Relaxed structures: P63/mmc WS2(0001) on Fm-3m Be2C(111)

7 cells of WS2(0001) on 7 of Be2C(111), with [5-1-40] along [2-31]; the film is strained by −3.5% and −3.5% in the plane and +2.3% along its normal. The learned potential PET-MAD placed the film on the substrate, for up to three pairs of terminations. DFT then relaxed up to 6 Å on each side of the interface, with the rest of the substrate held and the rest of the film rigid, and the same atoms of each slab alone.

The interface (112 Be, 56 C, 56 S and 28 W atoms), relaxed in r2SCAN+rVV10:
252
Lattice="-1.5291 7.9457 0 -6.1166 -5.2971 0 0 0 57.6" pbc="T T F"
Be -6.116 -1.764 7.253
Be -3.058 -1.764 7.253
Be -4.587 0.885 7.253
Be -1.529 0.885 7.253
Be -6.116 3.534 7.253
Be -3.058 3.534 7.253
Be -1.529 6.182 7.253
C -6.115 -3.531 7.726
C -4.586 -0.882 7.726
C -1.528 -0.882 7.726
C -6.115 1.767 7.726
C -3.057 1.767 7.726
C -4.586 4.415 7.726
C -1.528 4.415 7.726
Be -6.116 -5.296 8.347
Be -4.586 -2.647 8.347
Be -6.115 0.002 8.347
Be -3.057 0.001 8.347
Be -4.586 2.65 8.347
Be -1.528 2.65 8.347
Be -3.057 5.299 8.347
Be -6.115 -3.53 9.602
Be -4.586 -0.882 9.602
Be -1.528 -0.882 9.602
Be -6.115 1.767 9.602
Be -3.057 1.767 9.602
Be -4.586 4.415 9.602
Be -1.528 4.415 9.602
C -4.587 -2.648 10.239
C -6.116 0.001 10.239
C -3.058 0.001 10.239
C 0 0.001 10.239
C -4.587 2.649 10.239
C -1.529 2.649 10.239
C -3.058 5.298 10.239
Be -6.116 -1.765 10.848
Be -3.058 -1.765 10.848
Be -4.587 0.883 10.848
Be -1.529 0.883 10.848
Be -6.116 3.532 10.848
Be -3.058 3.532 10.848
Be -1.529 6.181 10.848
Be -4.587 -2.649 12.09
Be -6.117 0 12.09
Be -3.058 0 12.09
Be 0 0 12.09
Be -4.587 2.649 12.09
Be -1.529 2.649 12.09
Be -3.058 5.297 12.09
C -6.117 -1.766 12.714
C -3.058 -1.766 12.714
C -4.587 0.883 12.714
C -1.529 0.883 12.714
C -6.117 3.531 12.714
C -3.058 3.531 12.714
C -1.529 6.18 12.714
Be -6.117 -3.531 13.338
Be -4.587 -0.883 13.338
Be -1.529 -0.883 13.338
Be -6.117 1.766 13.338
Be -3.058 1.766 13.338
Be -4.587 4.414 13.338
Be -1.529 4.414 13.338
Be -6.117 -1.766 14.587
Be -3.058 -1.766 14.587
Be -4.587 0.883 14.587
Be -1.529 0.883 14.587
Be -6.117 3.531 14.587
Be -3.058 3.531 14.587
Be -1.529 6.18 14.587
C -6.117 -3.531 15.211
C -4.587 -0.883 15.211
C -1.529 -0.883 15.211
C -6.117 1.766 15.211
C -3.058 1.766 15.211
C -4.587 4.414 15.211
C -1.529 4.414 15.211
Be -4.587 -2.649 15.835
Be -6.117 0 15.835
Be -3.058 0 15.835
Be 0 0 15.835
Be -4.587 2.649 15.835
Be -1.529 2.649 15.835
Be -3.058 5.297 15.835
Be -6.117 -3.531 17.084
Be -4.587 -0.883 17.084
Be -1.529 -0.883 17.084
Be -6.117 1.766 17.084
Be -3.058 1.766 17.084
Be -4.587 4.414 17.084
Be -1.529 4.414 17.084
C -4.587 -2.649 17.708
C -6.117 0 17.708
C -3.058 0 17.708
C 0 0 17.708
C -4.587 2.649 17.708
C -1.529 2.649 17.708
C -3.058 5.297 17.708
Be -6.117 -1.766 18.332
Be -3.058 -1.766 18.332
Be -4.587 0.883 18.332
Be -1.529 0.883 18.332
Be -6.117 3.531 18.332
Be -3.058 3.531 18.332
Be -1.529 6.18 18.332
Be -4.587 -2.649 19.581
Be -6.117 0 19.581
Be -3.058 0 19.581
Be 0 0 19.581
Be -4.587 2.649 19.581
Be -1.529 2.649 19.581
Be -3.058 5.297 19.581
C -6.117 -1.766 20.205
C -3.058 -1.766 20.205
C -4.587 0.883 20.205
C -1.529 0.883 20.205
C -6.117 3.531 20.205
C -3.058 3.531 20.205
C -1.529 6.18 20.205
Be -6.117 -3.531 20.829
Be -4.587 -0.883 20.829
Be -1.529 -0.883 20.829
Be -6.117 1.766 20.829
Be -3.058 1.766 20.829
Be -4.587 4.414 20.829
Be -1.529 4.414 20.829
Be -6.116 -1.766 22.075
Be -3.058 -1.766 22.075
Be -4.587 0.883 22.075
Be -1.528 0.882 22.075
Be -6.116 3.532 22.075
Be -3.057 3.531 22.075
Be -1.528 6.18 22.075
C -6.116 -3.532 22.697
C -4.587 -0.883 22.694
C -1.527 -0.881 22.693
C -6.116 1.766 22.694
C -3.058 1.765 22.694
C -4.589 4.414 22.693
C -1.527 4.412 22.693
Be -6.113 -5.295 23.314
Be -4.59 -2.647 23.314
Be -6.115 0.001 23.311
Be -3.058 0 23.311
Be -4.587 2.648 23.312
Be -1.528 2.645 23.314
Be -3.058 5.297 23.31
Be -6.116 -3.533 24.604
Be -4.595 -0.887 24.595
Be -1.526 -0.879 24.591
Be -6.115 1.776 24.595
Be -3.048 1.759 24.595
Be -4.592 4.412 24.592
Be -1.525 4.412 24.59
C -4.588 -2.642 25.215
C -6.114 -0.002 25.21
C -3.056 0 25.21
C -7.638 2.647 25.216
C -4.588 2.649 25.21
C -1.533 2.643 25.215
C -3.056 5.297 25.195
Be -6.124 -1.765 25.726
Be -3.059 -1.762 25.688
Be -4.586 0.883 25.685
Be -1.524 0.875 25.733
Be -6.112 3.539 25.732
Be -3.059 3.528 25.687
Be -1.523 6.18 25.691
S -4.433 -3.799 28.501
S -3.998 -0.766 28.502
S -1.166 0.387 28.5
S -6.407 1.142 28.502
S -3.547 2.272 28.504
S -0.706 3.412 28.502
S -3.123 5.296 28.523
W -5.084 -2.149 30.11
W -2.251 -1.005 30.112
W -4.651 0.883 30.105
W -1.806 2.023 30.111
W -7.059 2.775 30.11
W -4.214 3.905 30.113
W -1.369 5.048 30.113
S -4.433 -3.789 31.715
S -3.998 -0.756 31.713
S -1.159 0.381 31.715
S -6.396 1.137 31.713
S -3.557 2.266 31.713
S -0.714 3.407 31.715
S -3.122 5.297 31.716
S -5.089 -2.142 34.843
S -2.249 -1.007 34.843
S -4.652 0.885 34.843
S -1.813 2.02 34.843
S -7.055 2.777 34.843
S -4.215 3.912 34.843
S -1.376 5.047 34.843
W -4.435 -3.781 36.443
W -3.998 -0.754 36.443
W -1.158 0.381 36.443
W -6.401 1.137 36.443
W -3.561 2.273 36.443
W -0.721 3.408 36.443
W -3.124 5.299 36.443
S -5.09 -2.141 38.043
S -2.25 -1.006 38.043
S -4.653 0.886 38.043
S -1.813 2.021 38.043
S -7.056 2.777 38.043
S -4.216 3.913 38.043
S -1.376 5.048 38.043
S -4.439 -3.772 41.189
S -4.003 -0.745 41.189
S -1.163 0.39 41.189
S -6.405 1.147 41.189
S -3.566 2.282 41.189
S -0.726 3.417 41.189
S -3.129 5.309 41.189
W -5.094 -2.133 42.788
W -2.255 -0.998 42.788
W -4.657 0.894 42.788
W -1.818 2.029 42.788
W -7.06 2.786 42.788
W -4.221 3.921 42.788
W -1.381 5.056 42.788
S -4.439 -3.772 44.387
S -4.002 -0.746 44.387
S -1.162 0.39 44.387
S -6.405 1.146 44.387
S -3.565 2.281 44.387
S -0.725 3.416 44.387
S -3.128 5.308 44.387
S -5.099 -2.142 47.455
S -2.259 -1.007 47.455
S -4.662 0.885 47.455
S -1.822 2.02 47.455
S -7.065 2.777 47.455
S -4.225 3.912 47.455
S -1.385 5.047 47.455
W -4.445 -3.782 49.055
W -4.008 -0.755 49.055
W -1.168 0.38 49.055
W -6.411 1.137 49.055
W -3.571 2.272 49.055
W -0.731 3.407 49.055
W -3.134 5.299 49.055
S -5.098 -2.142 50.655
S -2.258 -1.007 50.655
S -4.661 0.885 50.655
S -1.821 2.02 50.655
S -7.064 2.777 50.655
S -4.224 3.912 50.655
S -1.384 5.047 50.655

The strained slab of P63/mmc WS2(0001) alone (56 S and 28 W atoms), relaxed in r2SCAN+rVV10:
84
Lattice="-1.5291 7.9457 0 -6.1166 -5.2971 0 0 0 35.84" pbc="T T F"
S -4.449 -3.785 6.881
S -4.013 -0.758 6.881
S -1.173 0.378 6.88
S -6.416 1.134 6.881
S -3.576 2.27 6.88
S -0.736 3.404 6.88
S -3.139 5.296 6.88
W -5.106 -2.145 8.481
W -2.267 -1.01 8.481
W -4.669 0.882 8.481
W -1.83 2.017 8.482
W -7.072 2.774 8.482
W -4.233 3.909 8.482
W -1.393 5.044 8.482
S -4.452 -3.784 10.082
S -4.015 -0.757 10.081
S -1.175 0.378 10.081
S -6.417 1.135 10.082
S -3.578 2.27 10.082
S -0.738 3.405 10.082
S -3.141 5.297 10.081
S -5.113 -2.153 13.148
S -2.273 -1.018 13.148
S -4.676 0.874 13.148
S -1.836 2.009 13.148
S -7.079 2.766 13.148
S -4.239 3.901 13.148
S -1.399 5.036 13.148
W -4.458 -3.792 14.747
W -4.021 -0.765 14.747
W -1.181 0.37 14.747
W -6.424 1.127 14.747
W -3.584 2.262 14.747
W -0.745 3.397 14.747
W -3.148 5.289 14.747
S -5.113 -2.152 16.347
S -2.273 -1.017 16.347
S -4.676 0.875 16.347
S -1.836 2.01 16.347
S -7.079 2.767 16.347
S -4.239 3.902 16.347
S -1.399 5.037 16.347
S -4.463 -3.783 19.494
S -4.026 -0.756 19.494
S -1.186 0.379 19.494
S -6.429 1.136 19.494
S -3.589 2.271 19.494
S -0.749 3.406 19.494
S -3.152 5.298 19.494
W -5.118 -2.143 21.092
W -2.278 -1.008 21.092
W -4.681 0.884 21.092
W -1.841 2.019 21.092
W -7.084 2.775 21.092
W -4.244 3.91 21.092
W -1.404 5.046 21.092
S -4.462 -3.783 22.691
S -4.025 -0.756 22.691
S -1.185 0.379 22.691
S -6.428 1.135 22.691
S -3.588 2.271 22.691
S -0.748 3.406 22.691
S -3.151 5.298 22.691
S -5.122 -2.153 25.759
S -2.282 -1.018 25.759
S -4.685 0.874 25.759
S -1.845 2.009 25.759
S -7.088 2.766 25.759
S -4.248 3.901 25.759
S -1.409 5.036 25.759
W -4.468 -3.793 27.359
W -4.031 -0.766 27.359
W -1.192 0.369 27.359
W -6.434 1.126 27.359
W -3.595 2.261 27.359
W -0.755 3.396 27.359
W -3.158 5.288 27.359
S -5.121 -2.153 28.96
S -2.281 -1.018 28.96
S -4.684 0.874 28.96
S -1.844 2.009 28.96
S -7.087 2.766 28.96
S -4.247 3.901 28.96
S -1.407 5.036 28.96
